Relaxed surfaces of Ta9B24Mg4Zn2Na (P6/mmm)

Miller indices refer to the conventional cell with roughly a = 5.3 Å, c = 19.3 Å. A slab's termination, or an adsorbate's site, needn't be the most stable one. Unless it was free, the lattice is the bulk crystal's, which may come from another functional.

A (10-11) slab (72 B, 12 Mg, 3 Na, 27 Ta and 6 Zn atoms), relaxed in r2SCAN with the first 42 atoms held:
120
Lattice="5.3092 0 0 2.6546 19.7567 0 0 0 28.3472" pbc="T T F"
Ta 2.655 14.443 11.922
Ta 2.655 1.407 11.954
B 0.888 3.076 12.348
B 4.421 3.076 12.348
B 4.424 16.009 12.296
B 6.195 16.009 12.296
Mg 5.309 10.616 12.582
Ta 2.655 17.617 12.681
Mg 2.655 4.86 12.78
B 1.767 12.4 13.014
B 3.542 12.4 13.014
B 4.424 19.224 13.066
B 6.195 19.224 13.066
Ta 5.309 1.033 13.44
Ta 5.309 14.07 13.408
B 1.776 2.718 13.844
B 3.533 2.718 13.844
B 3.539 15.652 13.786
B 7.079 15.652 13.786
Mg 2.655 10.26 14.072
Ta 5.309 17.26 14.172
Zn 5.309 4.419 14.25
B 4.421 12.046 14.494
B 6.197 12.046 14.494
B 3.539 18.868 14.556
B 7.079 18.868 14.556
Ta 2.655 0.694 14.935
Na 5.309 7.203 14.917
Ta 2.655 13.713 14.899
B 0.888 2.36 15.339
B 4.421 2.36 15.339
B 4.425 15.296 15.278
B 6.194 15.296 15.278
Zn 5.309 9.988 15.583
Ta 2.655 16.903 15.662
Mg 2.655 4.147 15.761
B 1.776 11.688 15.99
B 3.533 11.688 15.99
B 4.425 18.511 16.047
B 6.194 18.511 16.047
Ta 5.309 0.337 16.426
Ta 5.309 13.373 16.393
Mg 5.309 4.754 7.1
Ta 5.309 15.605 7.614
B 3.536 17.059 7.792
B 7.082 17.059 7.792
Mg 2.654 12.165 7.933
B 1.873 4.171 8.079
B 3.436 4.171 8.079
Ta 5.309 18.702 8.273
B 0.871 0.52 8.553
B 4.438 0.52 8.553
B 4.439 13.646 8.559
B 6.179 13.646 8.559
Ta 2.655 2.115 9.013
Ta 2.655 15.167 8.953
B 0.851 3.643 9.302
B 4.458 3.643 9.302
B 4.421 16.778 9.328
B 6.197 16.778 9.328
Mg 5.309 11.496 9.474
Ta 2.655 18.351 9.623
Zn 2.654 5.314 9.893
B 3.542 13.177 10.03
B 7.076 13.177 10.029
B 1.763 0.176 10.064
B 3.546 0.177 10.064
Ta 5.309 1.738 10.429
Ta 5.309 14.803 10.44
B 3.536 16.382 10.805
B 7.082 16.382 10.805
B 1.769 3.35 10.874
B 3.54 3.35 10.874
Na 2.666 8.106 11.038
Mg 5.309 5.157 11.1
Zn 2.654 11.052 11.066
Ta 5.309 17.982 11.196
B 4.423 12.765 11.513
B 6.195 12.766 11.513
B 3.541 19.574 11.564
B 7.078 19.574 11.564
B 1.765 1.999 16.823
B 3.545 1.999 16.823
B 3.54 14.949 16.78
B 7.078 14.949 16.78
Ta 5.309 16.553 17.147
Mg 2.655 9.638 17.183
Mg 5.309 3.748 17.337
B 4.429 11.412 17.502
B 6.189 11.413 17.502
B 3.535 18.149 17.542
B 7.083 18.149 17.542
Ta 2.655 13.023 17.918
Ta 5.309 19.718 17.895
B 0.884 1.615 18.313
B 4.425 1.615 18.313
B 4.418 14.599 18.279
B 6.201 14.599 18.279
Na 2.654 6.332 18.468
Mg 5.309 9.331 18.66
Ta 2.655 16.18 18.716
B 1.779 11.114 19.035
B 3.53 11.114 19.035
B 4.421 17.753 19.016
B 6.197 17.753 19.016
Zn 2.654 3.233 19.058
Ta 5.309 12.687 19.354
Ta 2.655 19.38 19.401
B 1.79 1.108 19.786
B 3.519 1.108 19.786
B 3.523 14.259 19.788
B 7.095 14.259 19.788
Ta 5.309 15.84 20.072
Mg 5.309 2.656 20.338
B 4.517 10.724 20.405
B 6.102 10.724 20.405
B 3.537 17.473 20.551
B 7.082 17.473 20.551
Ta 5.309 18.924 20.732
Zn 2.655 10.38 21.195

A (11-23) slab (120 B, 20 Mg, 5 Na, 45 Ta and 10 Zn atoms), relaxed in r2SCAN with the first 67 atoms held:
200
Lattice="9.1958 0 0 4.5979 20.7992 0 0 0 27.0316" pbc="T T F"
B 3.06 13.812 11.262
B 6.136 13.812 11.262
B 9.196 13.815 11.254
B 3.066 0.172 11.352
B 6.13 0.172 11.352
B 9.196 0.172 11.353
B 4.598 13.472 12.082
B 7.658 13.475 12.074
B 10.734 13.475 12.074
Mg 3.065 11.439 12.191
Mg 6.131 11.439 12.191
Zn 9.196 11.52 12.225
B 6.13 20.632 12.17
B 9.196 20.632 12.17
B 12.262 20.632 12.17
Ta 4.598 18.766 12.355
Ta 7.663 18.766 12.355
Ta 10.728 18.766 12.355
Zn 4.598 5.214 12.485
Mg 1.533 5.294 12.518
Mg 7.663 5.294 12.518
B 6.13 16.901 12.539
B 9.196 16.9 12.54
B 12.262 16.901 12.539
B 3.06 3.258 12.635
B 6.136 3.258 12.635
B 9.196 3.262 12.627
B 1.538 2.922 13.447
B 7.658 2.922 13.447
B 4.598 16.562 13.356
B 7.664 16.562 13.357
B 10.728 16.562 13.357
B 4.598 2.918 13.455
Ta 3.065 0.998 13.611
Ta 6.131 0.998 13.611
Ta 9.196 0.981 13.604
Na 4.598 7.859 13.581
Ta 6.131 14.72 13.551
Ta 9.196 14.736 13.558
Ta 12.261 14.72 13.551
B 4.598 12.799 13.706
B 7.658 12.795 13.714
B 10.734 12.795 13.714
B 6.13 19.955 13.805
B 9.196 19.954 13.805
B 12.262 19.955 13.805
B 3.06 12.459 14.526
B 6.136 12.459 14.526
B 9.196 12.455 14.535
Mg 7.663 10.423 14.644
Mg 10.728 10.423 14.644
B 4.598 19.616 14.622
B 7.664 19.616 14.623
B 10.728 19.616 14.623
Zn 4.598 10.503 14.677
Ta 6.131 17.75 14.807
Ta 9.196 17.75 14.807
Ta 12.261 17.75 14.807
Zn 9.196 4.197 14.937
Mg 3.065 4.278 14.97
Mg 6.131 4.278 14.97
B 4.598 15.884 14.992
B 7.664 15.884 14.991
B 10.728 15.884 14.991
B 1.538 2.242 15.088
B 4.598 2.245 15.079
B 7.658 2.242 15.088
Mg 1.657 6.807 7.109
Mg 7.539 6.807 7.109
Ta 4.598 20.682 7.548
Ta 7.663 20.683 7.548
Ta 10.728 20.683 7.548
Zn 4.598 6.786 7.589
B 6.132 18.953 7.592
B 9.196 18.951 7.594
B 12.26 18.953 7.592
B 3.094 5.168 7.823
B 6.102 5.168 7.823
B 9.196 5.355 7.94
B 4.598 18.46 8.114
B 7.664 18.455 8.114
B 10.728 18.455 8.114
B 1.545 4.798 8.324
B 7.651 4.798 8.324
B 4.598 4.742 8.43
Ta 9.196 16.745 8.721
Ta 6.127 16.754 8.725
Ta 12.264 16.754 8.725
B 1.526 1.206 8.77
B 4.598 1.199 8.77
B 7.67 1.206 8.77
Ta 3.049 3.068 8.789
Ta 6.146 3.068 8.789
Ta 9.196 3.109 8.8
B 4.598 14.985 8.897
B 7.657 14.966 8.894
B 10.735 14.966 8.894
Na 4.598 9.575 9.229
B 6.13 14.539 9.581
B 9.196 14.493 9.558
B 12.262 14.539 9.581
B 3.064 0.848 9.653
B 6.132 0.848 9.653
B 9.196 0.856 9.651
Mg 7.612 12.604 9.674
Mg 10.779 12.604 9.674
Zn 4.598 12.664 9.75
Ta 6.131 19.793 9.892
Ta 9.196 19.795 9.895
Ta 12.261 19.793 9.892
Mg 3.052 6.223 10.044
Mg 6.144 6.223 10.044
B 4.598 17.948 10.078
B 7.664 17.94 10.076
B 10.728 17.94 10.076
B 1.548 4.193 10.205
B 4.598 4.17 10.184
B 7.648 4.193 10.205
Zn 9.196 6.079 10.157
B 6.131 17.586 10.886
B 9.196 17.582 10.885
B 12.26 17.586 10.886
B 3.059 3.908 10.985
B 6.137 3.908 10.985
B 9.196 3.909 10.999
Ta 1.531 1.99 11.137
Ta 4.598 1.99 11.116
Ta 7.665 1.99 11.137
Ta 7.667 15.744 11.114
Ta 10.725 15.744 11.114
Ta 4.598 15.75 11.116
Na 9.196 8.691 11.528
Na 9.196 7.031 15.619
B 6.132 15.539 15.829
B 9.196 15.54 15.836
B 12.26 15.539 15.829
B 3.064 1.861 15.885
B 6.132 1.861 15.885
B 9.196 1.85 15.894
Ta 4.598 13.721 15.975
Ta 7.666 13.726 15.978
Ta 10.725 13.726 15.978
Ta 6.133 20.772 16.014
Ta 9.196 20.759 16.015
Ta 12.258 20.772 16.014
B 3.058 11.843 16.179
B 6.138 11.843 16.179
B 9.196 11.839 16.166
B 4.598 18.937 16.292
B 7.664 18.926 16.289
B 10.728 18.926 16.289
Zn 9.196 9.626 17.028
B 4.598 11.54 16.966
B 7.65 11.511 16.96
B 10.741 11.511 16.96
B 6.131 18.577 17.103
B 9.196 18.569 17.104
B 12.261 18.577 17.103
Mg 3.056 9.513 17.154
Mg 6.14 9.513 17.154
Ta 4.598 16.709 17.307
Ta 7.662 16.709 17.315
Ta 10.729 16.709 17.315
Zn 4.598 3.08 17.36
Mg 1.586 3.117 17.453
Mg 7.61 3.117 17.453
B 3.068 1.18 17.584
B 6.128 1.18 17.584
B 9.196 1.233 17.615
B 6.132 14.933 17.651
B 9.196 14.93 17.661
B 12.259 14.933 17.651
Na 4.598 6.147 17.953
B 1.539 0.767 18.267
B 4.598 0.75 18.262
B 7.657 0.767 18.267
Ta 3.057 12.716 18.34
Ta 6.139 12.716 18.34
Ta 9.196 12.679 18.329
B 4.598 14.501 18.286
B 7.667 14.492 18.287
B 10.724 14.492 18.287
Ta 4.598 19.807 18.419
Ta 7.664 19.793 18.418
Ta 10.728 19.793 18.418
B 4.598 10.983 18.679
B 7.65 10.926 18.779
B 10.741 10.926 18.779
B 6.13 17.969 18.949
B 12.262 17.969 18.949
B 9.196 17.969 18.983
B 9.196 10.409 19.222
B 3.096 10.603 19.329
B 6.1 10.603 19.329
B 4.598 17.749 19.406
B 7.66 17.739 19.413
B 10.732 17.739 19.413
Zn 4.598 9.011 19.662
Mg 7.536 9.083 20.22
Mg 10.855 9.083 20.22

A (0001) slab (24 B, 4 Mg, 1 Na, 9 Ta and 2 Zn atoms), relaxed in r2SCAN with the first 24 atoms held:
40
Lattice="5.3092 0 0 -2.6546 4.5979 0 0 0 31.3382" pbc="T T F"
B 1.776 0 12.062
B 3.533 0 12.062
B -0.888 1.538 12.062
B 0.888 1.538 12.062
B -1.767 3.06 12.062
B 1.767 3.06 12.062
Ta 0 0 13.794
Ta 2.655 1.533 13.777
Ta 0 3.065 13.777
B 1.769 0 15.404
B 3.54 0 15.404
B -0.885 1.532 15.404
B 0.885 1.532 15.404
B -1.77 3.066 15.404
B 1.77 3.066 15.404
Ta 0 0 17.057
Ta 2.655 1.533 17.057
Ta 0 3.065 17.057
B 1.769 0 18.71
B 3.54 0 18.71
B -0.885 1.532 18.71
B 0.885 1.532 18.71
B -1.77 3.066 18.71
B 1.77 3.066 18.71
Na 0 0 7.707
Mg 2.655 1.533 10.202
Mg 0 3.065 10.202
Zn 0 0 10.428
Ta 0 0 20.335
Ta 2.655 1.533 20.334
Ta 0 3.065 20.334
B 1.774 0 22.044
B 3.535 0 22.044
B -0.887 1.536 22.044
B 0.887 1.536 22.044
B -1.768 3.061 22.044
B 1.768 3.061 22.044
Mg 2.655 1.533 23.847
Mg 0 3.065 23.847
Zn 0 0 24.127

A (10-11) slab (72 B, 12 Mg, 3 Na, 27 Ta and 6 Zn atoms), relaxed in r2SCAN with the first 56 atoms held:
120
Lattice="5.3092 0 0 2.6546 19.7567 0 0 0 29.9837" pbc="T T F"
Zn 2.655 11.058 11.922
Ta 5.309 17.973 12.001
Mg 5.309 5.217 12.1
B 4.43 12.758 12.329
B 6.188 12.758 12.329
B 3.539 19.581 12.386
B 7.079 19.581 12.386
Ta 2.655 14.443 12.732
Ta 2.655 1.407 12.764
B 4.424 16.009 13.106
B 6.195 16.009 13.106
B 0.888 3.076 13.158
B 4.421 3.076 13.158
Mg 5.309 10.616 13.392
Ta 2.655 17.617 13.491
Mg 2.655 4.86 13.59
B 1.767 12.4 13.824
B 3.542 12.4 13.824
B 4.424 19.224 13.876
B 6.195 19.224 13.876
Ta 5.309 14.07 14.218
Ta 5.309 1.033 14.25
B 3.539 15.652 14.597
B 7.079 15.652 14.597
B 1.776 2.718 14.654
B 3.533 2.718 14.654
Mg 2.655 10.26 14.882
Ta 5.309 17.26 14.982
Zn 5.309 4.419 15.061
B 4.421 12.046 15.305
B 6.197 12.046 15.305
B 3.539 18.868 15.366
B 7.079 18.868 15.366
Ta 2.655 0.694 15.745
Na 5.309 7.203 15.727
Ta 2.655 13.713 15.709
B 0.888 2.36 16.149
B 4.421 2.36 16.149
B 4.425 15.296 16.088
B 6.194 15.296 16.088
Zn 5.309 9.988 16.393
Ta 2.655 16.903 16.472
Mg 2.655 4.147 16.572
B 1.776 11.688 16.8
B 3.533 11.688 16.8
B 4.425 18.511 16.857
B 6.194 18.511 16.857
Ta 5.309 0.337 17.236
Ta 5.309 13.373 17.204
B 1.767 2.006 17.63
B 3.542 2.006 17.63
B 3.54 14.939 17.578
B 7.078 14.939 17.578
Mg 2.655 9.546 17.864
Ta 5.309 16.546 17.963
Mg 5.309 3.79 18.062
Zn 5.309 13.444 6.854
B 3.496 13.928 7.884
B 7.122 13.928 7.884
Ta 5.309 15.598 8.367
B 3.526 17.14 8.607
B 7.092 17.14 8.607
Mg 2.655 11.907 8.869
Ta 5.309 18.716 9.08
B 0.869 0.557 9.371
B 4.441 0.557 9.371
B 4.423 13.543 9.358
B 6.196 13.543 9.358
Ta 2.655 15.193 9.673
Ta 2.655 2.127 9.867
B 4.418 16.78 10.12
B 6.2 16.78 10.12
B 0.838 3.734 10.209
B 4.472 3.734 10.209
Zn 2.655 4.966 10.205
Mg 5.309 11.403 10.398
Ta 2.655 18.376 10.447
B 1.768 0.201 10.872
B 3.541 0.201 10.872
B 1.771 13.184 10.863
B 3.538 13.184 10.863
Ta 5.309 1.788 11.234
Ta 5.309 14.804 11.222
Na 2.655 8.033 11.551
B 3.534 16.388 11.614
B 7.084 16.388 11.614
B 1.771 3.373 11.704
B 3.538 3.373 11.704
B 4.425 11.393 18.291
B 6.193 11.393 18.291
B 3.536 18.131 18.352
B 7.083 18.131 18.352
Ta 2.655 13.003 18.717
Ta 5.309 19.697 18.715
B 0.884 1.606 19.107
B 4.425 1.606 19.107
B 4.423 14.574 19.096
B 6.195 14.574 19.096
Na 2.655 6.388 19.344
Zn 2.655 3.39 19.531
Ta 2.655 16.154 19.517
Mg 5.309 9.619 19.841
B 1.816 11.093 19.766
B 3.493 11.093 19.766
B 4.421 17.752 19.857
B 6.197 17.752 19.857
Ta 5.309 12.646 20.108
Ta 2.655 19.331 20.249
B 1.776 1.182 20.592
B 3.534 1.182 20.592
B 3.522 14.216 20.598
B 7.096 14.216 20.598
Ta 5.309 15.817 20.892
Mg 5.309 2.826 21.108
B 3.523 17.385 21.359
B 7.096 17.385 21.359
Ta 5.309 18.975 21.627
B 0.847 0.758 22.056
B 4.463 0.758 22.056
Mg 2.655 1.882 22.875

A (20-21) slab (120 B, 20 Mg, 5 Na, 45 Ta and 10 Zn atoms), relaxed in r2SCAN with the first 77 atoms held:
200
Lattice="5.3092 0 0 2.6546 38.7024 0 0 0 26.3298" pbc="T T F"
B 1.77 20.355 11.078
B 3.539 20.355 11.078
B 4.421 33.013 11.054
B 6.197 33.013 11.054
Na 2.655 8.993 11.262
Ta 5.309 21.971 11.271
Ta 2.655 34.717 11.252
B 4.425 36.333 11.445
B 6.194 36.333 11.445
B 1.767 23.675 11.469
B 3.542 23.675 11.469
Zn 2.655 11.836 11.602
Ta 2.655 37.974 11.642
Mg 5.309 25.497 11.693
B 1.77 0.913 11.838
B 3.539 0.913 11.838
B 4.43 13.572 11.809
B 6.188 13.572 11.809
Ta 5.309 2.529 12.032
Ta 2.655 15.292 12.015
B 1.767 4.231 12.241
B 3.542 4.231 12.241
B 4.424 16.891 12.207
B 6.195 16.891 12.207
Ta 2.655 18.532 12.403
Mg 5.309 31.009 12.352
Mg 5.309 6.054 12.454
B 4.424 20.173 12.599
B 6.195 20.173 12.599
B 3.542 32.833 12.565
B 7.076 32.833 12.565
Ta 2.655 21.771 12.791
Ta 5.309 34.535 12.774
B 4.43 23.492 12.996
B 6.188 23.492 12.996
B 3.539 36.151 12.968
B 7.079 36.151 12.968
Mg 5.309 11.567 13.113
Zn 2.655 25.228 13.204
Ta 5.309 37.792 13.164
B 1.767 13.389 13.336
B 3.542 13.389 13.336
B 0.885 0.731 13.361
B 4.425 0.731 13.361
Ta 5.309 15.093 13.535
Na 2.655 28.071 13.544
Ta 2.655 2.347 13.554
B 1.77 16.709 13.728
B 3.539 16.709 13.728
B 0.888 4.05 13.752
B 4.421 4.05 13.752
Ta 5.309 18.35 13.925
Zn 2.655 30.914 13.884
Mg 2.655 5.872 13.975
B 1.77 19.991 14.121
B 3.539 19.991 14.121
B 4.43 32.65 14.092
B 6.188 32.65 14.092
Ta 5.309 21.607 14.314
Ta 2.655 34.37 14.298
B 1.767 23.309 14.523
B 3.542 23.309 14.523
B 4.424 35.969 14.489
B 6.195 35.969 14.489
Mg 2.655 11.385 14.635
Mg 5.309 25.133 14.736
Ta 2.655 37.61 14.686
B 4.421 13.208 14.848
B 6.197 13.208 14.848
B 1.769 0.549 14.882
B 3.54 0.549 14.882
Ta 5.309 2.147 15.073
Ta 2.655 14.911 15.057
B 1.776 3.868 15.279
B 3.533 3.868 15.279
B 4.425 16.526 15.251
B 6.194 16.526 15.251
Mg 2.655 3.113 7.436
Mg 2.654 32.239 7.475
Ta 5.309 15.953 7.603
B 1.772 17.415 7.612
B 3.537 17.415 7.612
B 0.774 4.648 7.847
B 4.535 4.648 7.847
Ta 5.309 19.107 7.898
B 1.783 20.697 7.992
B 3.526 20.697 7.992
B 4.475 33.553 8.017
B 6.143 33.553 8.017
Mg 2.655 12.551 8.342
Ta 5.309 22.331 8.294
Zn 5.309 25.186 8.324
Ta 2.655 35.094 8.284
B 1.803 23.889 8.391
B 3.506 23.889 8.391
B 4.44 36.718 8.368
B 6.178 36.718 8.368
Ta 2.655 38.274 8.669
B 1.784 1.249 8.759
B 3.526 1.248 8.759
B 4.441 14.113 8.772
B 6.178 14.113 8.772
Ta 5.309 2.798 9.002
Ta 2.655 15.669 8.987
Zn 5.309 31.604 9.145
B 1.794 4.552 9.169
B 3.516 4.551 9.169
B 4.423 17.315 9.173
B 6.195 17.315 9.173
Ta 2.655 18.908 9.286
Mg 5.309 6.242 9.374
Na 5.309 28.428 9.443
B 4.42 20.549 9.53
B 6.198 20.549 9.53
B 3.536 33.277 9.537
B 7.082 33.277 9.537
Ta 2.655 22.151 9.703
Ta 5.309 34.916 9.698
Mg 2.655 25.607 9.827
Mg 5.309 12.075 9.934
B 3.544 36.518 9.909
B 7.074 36.518 9.909
B 4.418 23.775 9.974
B 6.2 23.775 9.974
Ta 5.309 38.162 10.063
B 0.892 1.067 10.299
B 4.417 1.067 10.299
B 1.766 13.818 10.284
B 3.543 13.818 10.285
Ta 2.655 2.709 10.497
Ta 5.309 15.483 10.504
B 0.87 4.34 10.702
B 4.44 4.34 10.702
B 1.773 17.091 10.683
B 3.536 17.091 10.683
Mg 2.654 31.249 10.677
Ta 5.309 18.739 10.893
Zn 2.655 6.102 10.965
Na 5.316 8.58 15.276
Ta 2.655 18.15 15.435
Zn 5.307 5.627 15.52
Mg 5.309 30.743 15.515
B 4.429 19.804 15.648
B 6.189 19.804 15.648
B 3.536 32.55 15.625
B 7.083 32.551 15.625
Ta 2.655 21.405 15.814
Ta 5.309 34.2 15.856
B 4.416 23.087 16.029
B 6.202 23.087 16.029
B 3.546 35.81 16.025
B 7.073 35.81 16.025
Zn 5.308 11.438 16.345
Ta 5.309 37.421 16.264
B 0.891 0.347 16.422
B 4.418 0.347 16.422
B 1.775 13.102 16.375
B 3.534 13.103 16.375
Mg 2.654 24.812 16.491
Ta 2.655 1.952 16.632
Ta 5.309 14.747 16.621
B 0.884 3.599 16.793
B 4.425 3.599 16.793
B 1.768 16.345 16.795
B 3.541 16.345 16.795
Ta 5.309 17.986 17.039
Mg 2.655 30.611 17.024
Mg 2.654 5.294 17.163
B 1.769 19.575 17.157
B 3.541 19.575 17.157
Na 5.307 27.552 17.227
B 4.433 32.424 17.18
B 6.186 32.424 17.18
Ta 2.655 34.034 17.315
Ta 5.309 21.248 17.356
B 1.79 22.774 17.576
B 3.519 22.775 17.576
B 4.44 35.634 17.559
B 6.178 35.634 17.559
Zn 5.309 24.417 17.696
Ta 2.655 37.253 17.669
B 4.474 13.03 17.931
B 6.145 13.03 17.931
B 1.785 0.154 17.955
B 3.524 0.154 17.955
Ta 5.309 1.761 18.045
Ta 2.655 14.562 18.029
Mg 2.654 11.599 18.103
B 1.807 3.326 18.299
B 3.503 3.326 18.299
B 4.438 16.188 18.334
B 6.18 16.188 18.334
Ta 2.655 17.781 18.428
B 3.448 32.203 18.589
B 7.171 32.202 18.589
B 4.429 19.473 18.712
B 6.189 19.473 18.712
Ta 2.655 20.938 18.723
Mg 5.309 4.551 18.985
Zn 5.309 31.952 19.419

A (20-21) slab (120 B, 20 Mg, 5 Na, 45 Ta and 10 Zn atoms), relaxed in r2SCAN with the first 91 atoms held:
200
Lattice="5.3092 0 0 2.6546 38.7024 0 0 0 28.687" pbc="T T F"
B 1.767 23.675 11.883
B 3.542 23.675 11.883
B 4.425 36.333 11.859
B 6.194 36.333 11.859
Zn 2.655 11.836 12.015
Mg 5.309 25.497 12.106
Ta 2.655 37.974 12.056
B 4.43 13.572 12.223
B 6.188 13.572 12.223
B 1.77 0.913 12.252
B 3.539 0.913 12.252
Ta 5.309 2.529 12.445
Ta 2.655 15.292 12.429
B 4.424 16.891 12.62
B 6.195 16.891 12.62
B 1.767 4.231 12.654
B 3.542 4.231 12.654
Ta 2.655 18.532 12.817
Mg 5.309 31.009 12.766
Mg 5.309 6.054 12.867
B 4.424 20.173 13.013
B 6.195 20.173 13.013
B 3.542 32.833 12.979
B 7.076 32.833 12.979
Ta 2.655 21.771 13.204
Ta 5.309 34.535 13.188
B 4.43 23.492 13.41
B 6.188 23.492 13.41
B 3.539 36.151 13.382
B 7.079 36.151 13.382
Mg 5.309 11.567 13.527
Zn 2.655 25.228 13.618
Ta 5.309 37.792 13.577
B 0.885 0.731 13.774
B 4.425 0.731 13.774
B 1.767 13.389 13.75
B 3.542 13.389 13.75
Ta 5.309 15.093 13.949
Ta 2.655 2.347 13.967
Na 2.655 28.071 13.958
B 1.77 16.709 14.141
B 3.539 16.709 14.141
B 0.888 4.05 14.166
B 4.421 4.05 14.166
Ta 5.309 18.35 14.338
Zn 2.655 30.914 14.298
Mg 2.655 5.872 14.389
B 1.77 19.991 14.534
B 3.539 19.991 14.534
B 4.43 32.65 14.506
B 6.188 32.65 14.506
Ta 5.309 21.607 14.728
Ta 2.655 34.37 14.712
B 1.767 23.309 14.937
B 3.542 23.309 14.937
B 4.424 35.969 14.903
B 6.195 35.969 14.903
Mg 2.655 11.385 15.049
Mg 5.309 25.133 15.15
Ta 2.655 37.61 15.099
B 1.769 0.549 15.296
B 3.54 0.549 15.296
B 4.421 13.208 15.261
B 6.197 13.208 15.261
Ta 5.309 2.147 15.487
Ta 2.655 14.911 15.47
B 1.776 3.868 15.693
B 3.533 3.868 15.693
B 4.425 16.526 15.664
B 6.194 16.526 15.664
Mg 5.309 30.645 15.809
Zn 5.309 5.604 15.9
Ta 2.655 18.168 15.86
B 3.542 32.467 16.033
B 7.076 32.467 16.033
B 4.425 19.809 16.057
B 6.194 19.809 16.057
Na 5.309 8.447 16.241
Ta 2.655 21.425 16.25
Ta 5.309 34.171 16.231
B 4.421 23.128 16.448
B 6.197 23.128 16.448
B 3.539 35.787 16.424
B 7.079 35.787 16.424
Zn 5.309 11.289 16.581
Ta 5.309 37.428 16.621
Mg 2.655 24.95 16.672
B 0.885 0.367 16.817
B 4.425 0.367 16.817
B 1.776 13.026 16.788
B 3.533 13.026 16.788
Zn 5.309 13.621 6.703
B 1.813 14.215 7.675
B 3.496 14.215 7.675
Ta 5.309 15.932 7.962
B 1.783 17.487 8.022
B 3.527 17.487 8.022
Ta 5.309 19.105 8.304
B 1.789 20.716 8.406
B 3.521 20.716 8.406
Ta 5.309 22.336 8.71
Zn 5.309 25.201 8.741
B 1.802 23.903 8.814
B 3.507 23.903 8.814
Mg 2.655 12.324 8.889
B 4.423 14.007 9.182
B 6.196 14.007 9.182
Ta 2.655 15.679 9.307
B 4.419 17.309 9.569
B 6.2 17.309 9.569
Zn 5.309 32.101 9.598
Ta 2.655 18.926 9.704
Na 5.309 28.519 9.819
B 4.422 20.549 9.938
B 6.196 20.549 9.938
B 3.505 33.358 9.938
B 7.113 33.358 9.938
Ta 2.655 22.16 10.118
Mg 2.655 25.625 10.234
Ta 5.309 34.897 10.216
B 3.523 36.554 10.331
B 7.095 36.554 10.331
B 4.425 23.783 10.394
B 6.194 23.783 10.394
Mg 5.309 12 10.462
Ta 5.309 38.153 10.615
B 0.867 1.086 10.724
B 4.443 1.086 10.724
B 1.771 13.825 10.718
B 3.539 13.825 10.718
Zn 2.655 5.54 10.927
Ta 5.309 15.472 10.89
Mg 2.655 31.354 10.907
Ta 2.655 2.702 11.009
B 0.834 4.333 11.141
B 4.476 4.333 11.141
B 1.773 17.095 11.095
B 3.536 17.095 11.095
Ta 5.309 18.734 11.297
B 1.772 20.36 11.48
B 3.537 20.36 11.48
B 4.416 33.081 11.506
B 6.202 33.081 11.506
Ta 2.655 34.733 11.618
Ta 5.309 21.951 11.698
Na 2.655 8.808 11.988
Ta 5.309 14.751 16.988
Ta 2.655 1.959 17.051
B 0.885 3.592 17.208
B 4.424 3.592 17.208
B 1.773 16.35 17.194
B 3.537 16.35 17.194
Ta 5.309 17.982 17.382
B 4.471 32.406 17.528
B 6.148 32.406 17.528
Mg 2.655 5.318 17.579
B 1.773 19.608 17.585
B 3.536 19.608 17.585
Na 5.309 27.677 17.653
Ta 2.655 33.989 17.665
Ta 5.309 21.203 17.764
Mg 2.655 30.974 17.846
B 1.77 22.907 17.96
B 3.539 22.907 17.96
B 4.441 35.615 17.953
B 6.178 35.615 17.953
Ta 2.655 37.243 18.062
Zn 5.309 24.727 18.179
B 1.784 0.144 18.346
B 3.525 0.144 18.346
Mg 2.655 11.177 18.267
B 4.429 12.929 18.321
B 6.19 12.929 18.321
Ta 5.309 1.768 18.457
Ta 2.655 14.562 18.553
B 1.809 3.333 18.714
B 3.5 3.333 18.714
B 4.423 16.174 18.735
B 6.196 16.174 18.735
Ta 2.655 17.787 18.973
B 4.422 19.411 19.124
B 6.197 19.411 19.124
Ta 2.655 21.023 19.329
Mg 5.309 4.566 19.391
B 4.43 22.659 19.481
B 6.188 22.659 19.481
B 1.808 12.822 19.842
B 3.501 12.822 19.842
Mg 2.655 24.356 19.808
Ta 5.309 14.405 19.971
Mg 5.309 11.458 20.199
B 1.787 15.994 20.271
B 3.522 15.994 20.271
Ta 5.309 17.616 20.378
B 1.787 19.223 20.659
B 3.523 19.223 20.659
Ta 5.309 20.834 20.74
B 1.808 22.411 20.984
B 3.501 22.411 20.984
Mg 5.309 23.63 21.659
